Relaxed point defects in Bi2WO6 (Aea2)

Each is one defect in a periodic cell, named by the atoms that it adds and removes. Nearby atoms may have rearranged, and its site needn't be the most stable one. Unless it was free, the lattice is the bulk crystal's, which may come from another functional.

O in place of one Bi atom (Bi15O49W8, charge -1), loosely relaxed in r2SCAN:
72
Lattice="5.4975 8.2774 2.7588 -5.4975 8.2774 2.7588 0 0 11.0352" pbc="T T T"
O -2.324 6.493 2.232
O 3.164 6.461 2.255
O 0.417 1.747 2.514
Bi -0.155 5.609 2.91
O 1.388 7.914 3.742
O -1.362 8.619 3.721
O -4.075 8.04 3.786
O 4.071 8.625 3.758
O -1.463 4.199 3.937
O 1.294 4.193 3.948
O -0.447 6.491 5
O 0.492 10.07 4.976
W -0.004 8.31 5.341
Bi 0.094 2.863 5.481
Bi -2.65 5.403 5.533
Bi 2.885 5.36 5.495
Bi -3.014 11.091 5.511
Bi 2.627 11.111 5.556
Bi -0.197 13.663 5.559
O -4.228 7.789 6.538
O 1.301 7.93 6.514
O 4.081 8.472 6.463
O -1.368 8.664 6.455
O 1.437 4.093 6.644
O -1.329 4.104 6.689
O -1.478 12.334 6.728
O 1.287 12.37 6.728
O -3.246 10.021 7.61
O -0.405 14.712 7.612
O 0.394 1.759 7.659
O 3.14 6.438 7.747
O -2.303 6.518 7.669
O 2.353 10.042 7.668
W 2.768 8.236 8.08
W -2.757 8.266 8.083
W -0.006 16.537 8.107
Bi -0.067 5.393 8.293
Bi 0.132 11.112 8.297
O 1.422 7.953 9.246
O 4.102 8.581 9.23
O -1.405 8.667 9.202
O -4.045 7.917 9.289
O -1.51 4.221 9.398
O 1.506 4.32 9.364
O -1.29 12.395 9.479
O 1.444 12.399 9.504
O -0.425 6.498 10.356
O 0.437 10.042 10.479
W 0.024 8.258 10.84
Bi -2.572 5.414 10.938
Bi 2.892 5.372 10.896
Bi -0.098 13.663 11.005
Bi -2.91 11.127 11.071
Bi 2.691 11.147 11.055
O 0.094 3.676 11.551
O 1.343 7.862 11.995
O -4.167 7.952 12.04
O -1.321 8.521 11.99
O 4.132 8.555 12.005
O -1.088 4.205 12.221
O 1.245 4.253 12.226
O -1.356 12.372 12.236
O 1.33 12.431 12.243
O 2.28 10.005 13.18
O -3.031 10.054 13.161
O -0.409 14.764 13.199
W -2.75 8.315 13.623
W 2.764 8.26 13.632
W -0.002 16.548 13.633
Bi 0.16 11.167 13.78
O -1.371 12.377 14.967
O 1.579 12.387 14.958

O in place of one Bi atom (Bi15O49W8, charge -3), loosely relaxed in r2SCAN:
72
Lattice="5.4975 8.2774 2.7588 -5.4975 8.2774 2.7588 0 0 11.0352" pbc="T T T"
O -1.288 3.069 1.084
O 3.276 6.533 2.233
O 0.57 1.705 2.491
W -0.003 0.01 2.635
Bi 0.001 5.435 2.712
O -1.321 8.502 3.686
O 4.124 8.696 3.728
O -1.442 4.143 3.817
O 1.487 7.911 3.805
O -4.028 7.968 3.86
O 1.301 4.133 3.987
O 0.384 10.044 4.886
O -0.363 6.465 5.039
W -0.014 8.273 5.339
Bi -2.586 5.374 5.45
Bi 2.686 11.066 5.421
Bi -2.914 11.192 5.382
Bi 0.15 2.838 5.47
Bi 2.876 5.365 5.509
Bi -0.115 13.707 5.574
O -1.409 8.629 6.414
O 4.034 8.628 6.429
O -1.304 4.104 6.637
O 1.29 8.039 6.576
O 1.449 4.093 6.683
O -4.338 7.782 6.676
O -1.449 12.403 6.695
O 1.319 12.442 6.758
O 0.355 1.798 7.646
O 3.155 6.45 7.633
O -0.439 14.758 7.639
O -2.322 6.527 7.655
O -3.233 10.013 7.659
O 2.348 10.044 7.928
W 2.773 8.246 8.102
W -2.723 8.286 8.105
Bi -0.109 5.404 8.304
Bi 0.183 11.148 8.257
O -1.297 8.697 9.133
O 4.213 8.481 9.162
O 1.518 7.837 9.333
O -1.585 4.27 9.354
O -3.926 7.967 9.404
O 1.394 4.31 9.467
O -1.276 12.391 9.467
O 1.462 12.441 9.494
O -0.511 6.545 10.341
O 0.506 10.016 10.448
W 0.007 8.265 10.844
Bi -2.711 5.468 10.909
W 5.476 8.296 10.872
Bi 2.815 5.393 11.037
Bi 2.674 11.151 11.02
Bi -0.142 13.655 11.011
Bi -2.977 11.146 11.172
O -1.361 8.627 11.942
O 4.043 8.601 11.914
O -1.138 4.514 12.049
O 1.259 7.794 12.055
O -4.254 8.12 12.133
O -1.422 12.395 12.243
O 1.27 12.378 12.216
O 1.556 4.392 12.462
O -2.434 6.565 13.117
O 2.224 9.985 13.138
O -3.001 10.104 13.288
O -0.281 14.768 13.262
W -2.763 8.31 13.647
W 2.794 8.291 13.641
Bi 0.115 11.135 13.776
O -1.252 12.428 14.965
O 1.552 12.362 14.954

O in place of one Bi atom (Bi15O49W8, charge +2, atomic moments summing to 0.9 μB), loosely relaxed in r2SCAN:
72
Lattice="5.4975 8.2774 2.7588 -5.4975 8.2774 2.7588 0 0 11.0352" pbc="T T T"
O 3.245 6.502 2.19
O -2.378 6.406 2.368
O 0.465 1.757 2.607
Bi -0.178 5.678 2.968
O -1.282 8.61 3.612
O 4.12 8.658 3.74
O 1.47 7.853 3.796
O -4.021 8.119 3.797
O -1.407 4.178 4.012
O 1.365 4.228 3.975
O 0.539 10.064 4.949
O -0.475 6.515 4.997
W 0.004 8.319 5.343
Bi 0.071 2.955 5.418
W -5.425 8.263 5.359
Bi -2.714 5.392 5.524
Bi 2.901 5.502 5.516
Bi -2.913 11.07 5.635
Bi 2.627 11.088 5.569
Bi -0.13 13.696 5.555
O 4.131 8.42 6.433
O -1.421 8.753 6.361
O -4.13 7.74 6.544
O 1.233 7.951 6.582
O 1.184 4.411 6.688
O 1.328 12.384 6.75
O -1.399 4.06 6.778
O -1.395 12.347 6.772
O 2.441 10.071 7.591
O -0.353 14.717 7.604
O 0.5 1.737 7.663
O -1.975 6.502 7.658
O -3.22 10.025 7.684
O 3.112 6.473 7.762
W 0.003 0.027 8.114
W -2.687 8.264 8.066
W 2.823 8.289 8.085
Bi 0.055 11.186 8.246
Bi -0.247 5.145 8.311
O -1.329 8.699 9.136
O 4.224 8.608 9.163
O 1.383 4.328 9.337
O -3.918 7.799 9.283
O 1.538 8.146 9.321
O -1.624 4.091 9.471
O -1.373 12.427 9.464
O 1.372 12.41 9.522
O -0.311 6.45 10.039
O 0.306 10.032 10.697
W 0.03 8.208 10.793
Bi -2.801 5.376 10.885
Bi 3.023 5.489 10.96
Bi -0.174 13.692 10.985
Bi 2.502 11.025 11.083
Bi -2.913 11.15 11.085
O 0.045 3.745 11.526
O -1.411 8.208 11.854
O 1.281 7.785 12.001
O 4.12 8.638 11.952
O -4.215 7.878 12.061
O -1.074 4.181 12.201
O 1.149 4.16 12.174
O -1.421 12.407 12.247
O 1.27 12.457 12.274
O -2.93 10.001 13.019
O 2.212 9.971 13.182
O -0.469 14.755 13.216
W -2.718 8.261 13.587
W 2.794 8.267 13.652
Bi 0.066 11.123 13.812
O 1.52 12.385 14.946
O -1.379 12.393 15.006

O in place of one Bi atom (Bi15O49W8, charge -2, atomic moments summing to 0.8 μB), loosely relaxed in r2SCAN:
72
Lattice="5.4975 8.2774 2.7588 -5.4975 8.2774 2.7588 0 0 11.0352" pbc="T T T"
O 3.28 6.533 2.231
O 0.552 1.714 2.471
Bi 0.014 5.472 2.802
O -1.28 8.53 3.673
O 4.14 8.692 3.709
O -1.437 4.154 3.829
O 1.49 7.906 3.795
O -3.984 7.952 3.864
O 1.314 4.16 4.023
O -0.369 6.455 5.025
O 0.457 10.055 4.952
W -0.002 8.263 5.335
W -5.485 8.283 5.374
Bi -2.932 11.206 5.377
Bi 0.15 2.838 5.488
Bi -2.586 5.388 5.496
Bi 2.862 5.357 5.5
Bi 2.563 11.07 5.575
Bi -0.156 13.721 5.565
O -1.398 8.618 6.403
O 4.046 8.573 6.414
O 1.289 7.973 6.559
O -1.311 4.096 6.658
O 1.448 4.094 6.703
O -4.317 7.79 6.655
O -1.457 12.406 6.712
O 1.296 12.391 6.746
O -2.318 6.519 7.649
O -0.419 14.754 7.619
O 0.379 1.796 7.654
O 3.153 6.456 7.693
O -3.223 10.012 7.66
O 2.343 10.056 7.742
W -0.013 0.02 8.117
W 2.777 8.243 8.078
W -2.726 8.285 8.098
Bi -0.102 5.397 8.33
Bi 0.125 11.131 8.308
O -1.3 8.682 9.133
O 4.182 8.546 9.163
O 1.498 7.915 9.3
O -1.595 4.274 9.378
O -3.93 7.957 9.391
O 1.392 4.294 9.492
O -1.295 12.392 9.476
O 1.45 12.427 9.492
O -0.485 6.533 10.358
O 0.48 10.038 10.465
W 0.009 8.268 10.842
Bi -2.786 5.494 10.853
Bi 2.795 5.377 11.044
Bi 2.674 11.15 11.029
Bi -0.161 13.663 11.005
Bi -2.973 11.138 11.194
O -1.362 8.619 11.937
O 4.055 8.608 11.919
O -1.212 3.119 11.994
O -1.138 4.435 12.015
O 1.274 7.814 12.039
O -4.247 8.078 12.127
O 1.278 12.409 12.222
O -1.405 12.389 12.252
O 1.526 4.402 12.476
O -2.387 6.539 13.114
O 2.235 9.994 13.142
O -0.304 14.785 13.23
O -3.009 10.078 13.284
W -2.732 8.291 13.639
W 2.802 8.3 13.635
Bi 0.126 11.157 13.779
O 1.566 12.384 14.934
O -1.276 12.411 14.973

O in place of one W atom (Bi16O49W7, charge +2), loosely relaxed in r2SCAN:
72
Lattice="5.4975 8.2774 2.7588 -5.4975 8.2774 2.7588 0 0 11.0352" pbc="T T T"
O 1.076 1.946 2.086
O 3.275 6.5 2.18
Bi -0.241 5.632 2.763
O -4.159 7.676 3.556
O 1.329 7.846 3.676
O -1.516 8.633 3.776
O 3.898 8.848 3.765
O -1.38 4.165 3.968
O 1.506 4.51 4.091
O -0.518 6.524 4.932
O 0.466 10.032 4.858
W -0.026 8.286 5.306
Bi 2.643 11.232 5.424
Bi 0.084 2.931 5.543
Bi -2.634 5.388 5.499
Bi -2.96 11.445 5.504
Bi 3.013 5.133 5.608
Bi -0.157 13.82 5.707
O -5.233 8.404 5.914
O -4.17 7.72 6.374
O 1.34 7.943 6.438
O -1.3 8.67 6.512
O -1.287 4.152 6.73
O 1.506 4.212 6.733
O -1.41 12.138 6.746
O 5.032 8.913 6.846
O 1.365 12.46 6.782
O 3.242 6.497 7.337
O -3.292 10.06 7.389
O 0.23 1.811 7.541
O -1.004 14.567 7.609
O -2.349 6.596 7.715
O 2.482 9.909 7.719
W 2.641 8.129 8.077
W -2.747 8.366 8.064
Bi 0.274 11.011 8.312
Bi -0.201 5.438 8.373
O 1.309 7.684 9.161
O -4.124 8.061 9.171
O -1.48 8.832 9.24
O 3.984 8.294 9.255
O -1.49 4.134 9.539
O -1.212 12.208 9.541
O 1.49 12.373 9.522
O 1.255 4.169 9.566
O -0.662 6.575 10.396
O 0.622 9.934 10.359
W 5.477 8.277 10.814
W -0.049 8.27 10.866
Bi -2.734 5.403 11.008
Bi 2.884 5.496 11.11
Bi 2.676 11.073 11.065
Bi -0.046 13.598 11.071
Bi 0.147 2.892 11.16
Bi -2.888 11.088 11.258
O 1.265 7.725 11.947
O -4.09 8.103 11.891
O 4.177 8.618 12.011
O -1.282 8.83 12.031
O 1.292 12.337 12.228
O -1.408 4.163 12.291
O 1.34 4.39 12.327
O -1.467 12.428 12.271
O -2.244 6.581 13.081
O 2.127 9.973 13.098
O -3.246 10.114 13.277
O -0.289 14.718 13.304
W -2.835 8.282 13.625
W 2.734 8.277 13.649
Bi 0.116 11.039 13.83
O 1.372 12.393 14.994
O -1.534 12.238 15.102

O in place of one W atom (Bi16O49W7, charge -2, atomic moments summing to 1.7 μB), loosely relaxed in r2SCAN:
72
Lattice="5.4975 8.2774 2.7588 -5.4975 8.2774 2.7588 0 0 11.0352" pbc="T T T"
O 0.462 2.108 2.311
Bi -0.152 5.42 2.75
O 4.175 8.76 3.408
O -1.14 8.604 3.524
O -3.731 7.864 3.945
O 1.569 7.966 3.864
O -1.423 4.141 3.966
O 1.338 4.185 4.029
O -0.387 6.492 4.89
O 0.454 10.072 4.989
W -0.007 8.294 5.326
Bi -0.111 13.682 5.406
Bi 0.022 2.867 5.47
Bi 2.729 5.389 5.516
Bi -3.08 11.07 5.484
Bi 2.656 11.155 5.519
Bi -2.631 5.496 5.579
O 5.024 7.983 5.806
O 3.846 8.61 6.213
O -1.466 8.608 6.318
O 1.174 7.928 6.639
O -1.337 4.094 6.709
O 1.382 4.09 6.727
O 1.334 12.456 6.693
O -1.332 12.591 6.847
O -3.841 7.315 6.939
O 0.41 1.77 7.682
O 3.109 6.463 7.708
O -3.281 9.973 7.681
O 2.366 10.04 7.665
O -2.064 6.404 7.783
W -2.751 8.269 8.108
W 2.769 8.253 8.092
Bi 0.073 11.25 8.205
O -0.606 14.99 8.223
Bi -0.131 5.314 8.337
O -1.148 8.606 9.028
O 4.284 8.57 9.024
O 1.591 7.973 9.407
O -1.485 4.075 9.472
O 1.354 4.162 9.489
O -1.399 12.38 9.501
O 1.377 12.497 9.458
O -3.775 7.985 9.557
O -0.419 6.468 10.406
O 0.418 10.085 10.487
W -0.075 8.307 10.783
W 5.487 8.287 10.874
Bi -2.572 5.405 10.994
Bi 2.834 5.435 11.014
Bi 2.567 11.109 11.046
Bi -0.167 13.685 10.992
Bi -2.9 11.138 11.068
Bi 0.126 2.648 11.322
O -1.529 8.638 11.781
O 3.949 8.623 11.757
O 1.128 7.929 12.089
O -1.332 4.117 12.245
O 1.493 4.224 12.227
O 1.271 12.432 12.213
O -4.387 7.998 12.25
O -1.442 12.389 12.267
O -2.28 6.494 13.123
O 2.212 10.083 13.135
O 3.161 6.52 13.163
O -0.332 14.791 13.175
O -3.15 10.066 13.341
W 2.733 8.3 13.558
W -2.683 8.267 13.659
Bi 0.112 11.174 13.771
O -1.251 12.509 14.984
O 1.419 12.466 14.995

O in place of one W atom (Bi16O49W7, charge -4), loosely relaxed in r2SCAN:
72
Lattice="5.4975 8.2774 2.7588 -5.4975 8.2774 2.7588 0 0 11.0352" pbc="T T T"
O 3.076 6.445 2.196
O 0.213 1.98 2.546
Bi -0.101 5.368 2.757
O -0.217 0.756 3.174
O -4.111 7.656 3.503
O 1.16 7.943 3.505
O 3.797 8.687 3.682
O -1.529 8.562 3.864
O 1.316 4.148 4.003
O -1.466 4.2 3.983
O 0.4 10.075 4.868
O -0.392 6.494 5.004
W 0.064 8.279 5.315
Bi 0.182 2.882 5.52
Bi 3.03 5.521 5.507
Bi 2.653 11.184 5.549
Bi -2.648 5.47 5.597
Bi -2.898 11.066 5.597
Bi -0.135 13.922 5.859
O -3.479 7.842 6.347
O 1.58 7.997 6.256
O -1.288 4.124 6.725
O -1.046 8.618 6.676
O 4.049 9.419 6.672
O -1.496 12.342 6.713
O 1.458 4.137 6.822
O 1.33 12.507 6.76
O 3.408 6.714 7.531
O 0.463 1.726 7.682
O -3.077 10.071 7.849
O 2.138 10.136 7.761
W -2.827 8.185 7.946
O -0.457 14.448 7.856
O -2.19 6.36 7.981
W 2.772 8.386 8.035
Bi -0.143 5.331 8.319
Bi 0.075 11.175 8.273
O 1.352 7.862 9.025
O -4.252 7.883 9.059
O -1.397 8.552 9.318
O 3.962 8.691 9.358
O -1.399 3.99 9.535
O 1.418 12.446 9.489
O 1.295 4.015 9.579
O -1.359 12.387 9.56
O 0.486 10.073 10.37
O -0.37 6.415 10.523
W -0.066 8.262 10.712
Bi -2.604 5.367 10.997
Bi -2.875 11.133 11.003
Bi 2.543 11.073 11.011
Bi -0.108 13.702 10.991
Bi 0.073 2.747 11.087
Bi 2.843 5.318 11.091
O 1.464 7.949 11.72
O -4.037 7.835 11.826
O -1.196 8.642 12.063
O 4.283 8.559 12.073
O -1.307 4.086 12.248
O -1.473 12.446 12.204
O 1.305 12.429 12.191
O 1.381 4.018 12.315
O -2.173 6.463 13.091
O 2.23 10.062 13.054
O -3.23 9.946 13.217
O -0.505 14.756 13.159
W 2.62 8.26 13.504
W -2.732 8.193 13.597
W 0.026 16.506 13.569
Bi 0.099 11.172 13.828
O 1.462 12.431 14.924
O -1.417 12.288 14.985

O in place of one W atom (Bi16O49W7, charge -6), loosely relaxed in r2SCAN:
72
Lattice="5.4975 8.2774 2.7588 -5.4975 8.2774 2.7588 0 0 11.0352" pbc="T T T"
O 3.122 6.507 2.231
O 0.513 2.072 2.335
Bi -0.091 5.356 2.711
O -4.145 7.815 3.415
O 1.171 7.979 3.488
O 3.77 8.802 3.72
O -1.463 4.166 3.949
O -1.511 8.51 3.893
O 1.323 4.194 3.981
O 0.388 10.075 4.89
O -0.343 6.477 5.013
W 0.089 8.269 5.311
Bi 0.183 2.912 5.46
Bi -2.947 11.056 5.538
Bi 2.603 11.145 5.543
Bi -2.638 5.466 5.594
Bi 3.032 5.531 5.558
Bi -0.171 13.883 5.838
O 1.636 8.016 6.226
O -3.551 7.918 6.32
O -1.293 4.13 6.674
O -1.021 8.579 6.683
O -1.524 12.412 6.719
O 1.32 12.454 6.724
O 1.443 4.127 6.77
O 4.334 7.963 6.803
O 4.106 9.397 6.899
O 0.394 1.762 7.631
O -3.039 10.112 7.763
O 2.039 10.112 7.844
O 2.986 6.345 7.933
O -2.219 6.395 7.878
W -2.846 8.214 7.903
O -0.399 14.401 7.864
W 2.822 8.32 8.025
Bi -0.06 5.366 8.326
Bi 0.086 11.125 8.275
O 1.246 7.914 9.02
O -4.272 7.96 9.019
O -1.443 8.551 9.33
O -1.454 4.068 9.441
O 1.371 4.111 9.523
O 3.873 8.603 9.456
O 1.399 12.484 9.462
O -1.381 12.377 9.589
O 0.435 10.111 10.407
O -0.377 6.389 10.497
W -0.022 8.261 10.644
W -5.439 8.262 10.814
Bi -2.55 5.332 10.944
Bi 2.849 5.38 10.99
Bi 2.565 11.143 10.971
Bi -2.881 11.172 11
Bi -0.212 13.759 10.983
Bi 0.176 2.569 11.381
O 1.484 7.938 11.709
O -3.95 7.966 11.78
O -1.154 8.581 12.048
O 4.353 8.55 12.123
O -1.282 4.054 12.247
O 1.473 4.197 12.246
O -1.417 12.398 12.23
O 1.281 12.469 12.174
O 2.244 10.068 12.979
O -2.214 6.452 13.132
O -0.384 14.77 13.168
O -3.072 10.035 13.261
W 2.641 8.302 13.5
W -2.684 8.222 13.571
Bi 0.079 11.218 13.774
O 1.548 12.345 14.903
O -1.31 12.427 14.922

O in place of one W atom (Bi16O49W7, charge +1, atomic moments summing to 0.9 μB), loosely relaxed in r2SCAN:
72
Lattice="5.4975 8.2774 2.7588 -5.4975 8.2774 2.7588 0 0 11.0352" pbc="T T T"
O 1.098 1.938 2.075
Bi -0.237 5.629 2.77
O -4.148 7.686 3.567
O 1.302 7.873 3.626
O -1.501 8.613 3.781
O 3.878 8.859 3.758
O -1.397 4.185 3.954
O 1.498 4.496 4.08
O -0.474 6.518 4.95
O 0.444 10.055 4.85
W 0 8.295 5.299
Bi 2.647 11.25 5.439
Bi 0.06 2.905 5.528
Bi -2.637 5.44 5.529
Bi -2.961 11.438 5.497
Bi 2.987 5.127 5.618
Bi -0.187 13.804 5.689
O -5.341 8.224 6.004
O 1.424 7.998 6.374
O -4.195 7.602 6.521
O -1.262 8.64 6.524
O -1.299 4.157 6.733
O 1.497 4.189 6.736
O -1.413 12.131 6.73
O 1.344 12.472 6.777
O 4.915 8.826 6.925
O 3.205 6.46 7.379
O -3.254 10.067 7.413
O 0.223 1.808 7.559
O -1.082 14.575 7.568
O -2.329 6.572 7.736
O 2.508 9.953 7.747
W -2.781 8.354 8.048
W 2.69 8.155 8.057
Bi 0.279 11.017 8.3
Bi -0.195 5.434 8.358
O 1.295 7.751 9.082
O -4.117 8.068 9.211
O -1.482 8.798 9.226
O 3.947 8.284 9.329
O -1.492 4.142 9.519
O -1.212 12.211 9.525
O 1.48 12.399 9.516
O 1.268 4.163 9.559
O 0.6 9.967 10.348
O -0.622 6.563 10.388
W -0.047 8.282 10.824
W 5.485 8.279 10.835
Bi -2.711 5.397 10.995
Bi 2.681 11.097 11.047
Bi 2.875 5.511 11.088
Bi -0.049 13.614 11.058
Bi 0.186 2.86 11.2
Bi -2.887 11.091 11.25
O 1.304 7.765 11.877
O -4.08 8.106 11.913
O 4.194 8.63 12.042
O -1.264 8.806 12.021
O 1.299 12.359 12.221
O -1.392 4.157 12.285
O 1.355 4.411 12.31
O -1.46 12.423 12.262
O -2.241 6.574 13.087
O 2.129 9.996 13.081
O 3.253 6.513 13.192
O -3.21 10.116 13.28
O -0.275 14.72 13.324
W -2.825 8.276 13.631
W 2.729 8.295 13.623
Bi 0.117 11.063 13.819
O 1.384 12.405 14.984
O -1.517 12.276 15.093

O in place of one W atom (Bi16O49W7, charge -1, atomic moments summing to 0.8 μB), loosely relaxed in r2SCAN:
72
Lattice="5.4975 8.2774 2.7588 -5.4975 8.2774 2.7588 0 0 11.0352" pbc="T T T"
O 0.386 2.183 2.319
Bi -0.158 5.441 2.763
O 4.177 8.785 3.417
O -1.158 8.617 3.536
O -3.759 7.914 3.95
O 1.571 7.964 3.86
O -1.429 4.144 3.96
O 1.325 4.153 3.995
O -0.382 6.49 4.894
O 0.448 10.079 4.973
W 0 8.294 5.319
Bi -0.095 13.658 5.412
Bi 0.035 2.857 5.487
Bi 2.732 5.385 5.536
Bi -2.9 11.136 5.521
Bi 2.65 11.149 5.518
Bi -2.64 5.482 5.566
O 5.058 7.991 5.775
O 3.928 8.649 6.248
O -1.439 8.596 6.343
O 1.209 7.936 6.613
O -1.329 4.112 6.71
O 1.399 4.088 6.733
O 1.318 12.447 6.713
O -1.413 12.51 6.771
O -3.865 7.311 6.904
O 0.41 1.77 7.701
O 3.117 6.463 7.679
O -3.286 9.951 7.66
O 2.381 10.036 7.671
O -2.155 6.408 7.802
W 2.769 8.247 8.093
W -2.749 8.262 8.128
O -0.626 15.002 8.153
Bi -0.127 5.34 8.304
Bi 0.104 11.196 8.252
O -1.174 8.612 9.049
O 4.27 8.557 9.048
O 1.576 7.946 9.387
O -1.442 4.073 9.496
O 1.312 4.117 9.521
O -3.821 7.975 9.541
O -1.36 12.395 9.48
O 1.393 12.476 9.473
O -0.428 6.477 10.414
O 0.435 10.081 10.463
W -0.061 8.296 10.802
W 5.471 8.284 10.883
Bi -2.58 5.426 11.002
Bi 2.857 5.417 11.038
Bi -0.152 13.685 11.005
Bi 0.116 2.771 11.109
Bi -2.894 11.113 11.084
Bi 2.581 11.115 11.054
O -1.508 8.648 11.797
O 3.95 8.648 11.779
O 1.149 7.933 12.086
O -1.319 4.134 12.225
O -4.387 7.982 12.242
O 1.283 12.434 12.224
O 1.462 4.143 12.263
O -1.457 12.398 12.263
O -2.304 6.499 13.143
O 2.201 10.089 13.148
O 3.182 6.522 13.161
O -0.389 14.775 13.217
O -3.164 10.069 13.293
W 2.752 8.305 13.569
W -2.699 8.279 13.664
Bi 0.141 11.142 13.776
O -1.291 12.456 15.023
O 1.405 12.481 15.005

O in place of one W atom (Bi16O49W7, charge -3, atomic moments summing to 0.9 μB), loosely relaxed in r2SCAN:
72
Lattice="5.4975 8.2774 2.7588 -5.4975 8.2774 2.7588 0 0 11.0352" pbc="T T T"
O 3.076 6.431 2.198
O 0.218 1.759 2.524
Bi -0.107 5.365 2.743
O -0.262 0.665 3.102
O -4.154 7.735 3.535
O 1.128 7.948 3.489
O 3.75 8.618 3.743
O 1.3 4.1 3.945
O -1.553 8.569 3.905
O -1.466 4.183 3.971
O 0.389 10.079 4.875
O -0.387 6.489 5.019
W 0.06 8.274 5.316
Bi 0.207 2.902 5.547
Bi 3.034 5.536 5.503
Bi -2.8 11.142 5.533
Bi 2.612 11.225 5.495
Bi -2.631 5.451 5.584
Bi -0.112 13.961 5.856
O 1.601 8 6.241
O -3.515 7.883 6.38
O 4.117 9.319 6.612
O -1.276 4.142 6.725
O -1.022 8.605 6.701
O -1.463 12.36 6.703
O 1.335 12.514 6.75
O 1.458 4.143 6.816
O 3.382 6.669 7.541
O 0.435 1.739 7.695
O 2.187 10.092 7.755
O -3.039 10.093 7.867
O -0.463 14.474 7.855
O -2.202 6.372 7.964
W -2.839 8.223 7.966
W 2.714 8.33 8.065
Bi -0.172 5.398 8.289
Bi 0.088 11.164 8.28
O 1.309 7.811 9.032
O -4.269 7.913 9.067
O -1.396 8.553 9.37
O 3.927 8.658 9.353
O -1.372 4.022 9.534
O 1.313 4.055 9.544
O -1.346 12.384 9.548
O 1.43 12.438 9.482
O 0.504 10.066 10.372
O -0.393 6.411 10.561
W -0.09 8.259 10.754
Bi 0.091 2.845 10.921
Bi -2.598 5.399 11.014
Bi 2.54 11.055 11.017
Bi -2.843 11.151 10.976
Bi -0.092 13.696 11.001
Bi 2.852 5.352 11.087
O 1.471 7.946 11.719
O -4.034 7.858 11.84
O 4.29 8.552 12.097
O -1.179 8.654 12.121
O -1.319 4.084 12.248
O -1.461 12.448 12.204
O 1.316 12.416 12.198
O 1.37 4.034 12.283
O -2.231 6.471 13.133
O 2.253 10.059 13.077
O -3.211 9.972 13.22
O -0.485 14.752 13.181
W 2.612 8.245 13.517
W -2.753 8.221 13.63
W 0.028 16.51 13.585
Bi 0.108 11.156 13.82
O 1.459 12.424 14.934
O -1.424 12.286 14.986

O in place of one W atom (Bi16O49W7, charge -5, atomic moments summing to 0.9 μB), loosely relaxed in r2SCAN:
72
Lattice="5.4975 8.2774 2.7588 -5.4975 8.2774 2.7588 0 0 11.0352" pbc="T T T"
O 3.158 6.523 2.191
O 0.626 2.013 2.293
Bi -0.1 5.377 2.73
O -4.141 7.766 3.432
O 1.187 7.962 3.491
O 3.787 8.788 3.723
O -1.513 8.506 3.893
O -1.446 4.155 3.96
O 1.331 4.196 4.018
O 0.396 10.073 4.882
O -0.334 6.47 5.014
W 0.078 8.275 5.303
Bi 0.146 2.879 5.478
Bi -2.613 5.466 5.602
Bi -2.957 11.083 5.58
Bi 2.603 11.154 5.551
Bi -0.15 13.833 5.621
Bi 2.864 5.522 5.656
O 1.622 8.013 6.23
O -3.587 7.845 6.351
O -1.292 4.113 6.695
O -1.043 8.578 6.662
O 1.314 12.485 6.696
O 1.439 4.104 6.764
O 4.319 7.881 6.773
O 4.115 9.315 6.806
O -1.448 12.53 6.775
O 0.416 1.765 7.619
O -3.059 10.092 7.743
O 2.085 10.141 7.818
O -0.467 14.334 7.77
O 2.926 6.326 7.937
O -2.188 6.386 7.889
W -2.85 8.197 7.91
W 2.817 8.322 8.002
Bi 0.109 11.147 8.284
Bi -0.074 5.372 8.355
O -4.258 7.935 9.043
O 1.258 7.969 9.015
O -1.442 8.558 9.322
O 3.908 8.606 9.406
O -1.453 4.063 9.461
O 1.359 4.082 9.542
O 1.395 12.506 9.467
O -1.393 12.401 9.581
O 0.421 10.136 10.413
O -0.362 6.402 10.487
W -0.026 8.283 10.651
W -5.443 8.27 10.812
Bi -2.533 5.342 10.96
Bi 2.835 5.411 10.997
Bi 2.561 11.148 10.989
Bi -2.872 11.155 11.026
Bi -0.219 13.748 11.009
Bi 0.213 2.609 11.346
O 1.48 7.959 11.706
O -3.971 7.959 11.802
O -1.165 8.587 12.045
O 4.337 8.596 12.099
O 1.276 12.478 12.186
O -1.27 4.059 12.263
O 1.487 4.213 12.263
O -1.426 12.396 12.252
O 2.232 10.082 13.011
O -2.198 6.449 13.133
O -0.407 14.776 13.19
O -3.083 10.024 13.269
W 2.654 8.311 13.506
W -2.697 8.211 13.581
Bi 0.09 11.222 13.77
O 1.525 12.385 14.924
O -1.271 12.482 14.944
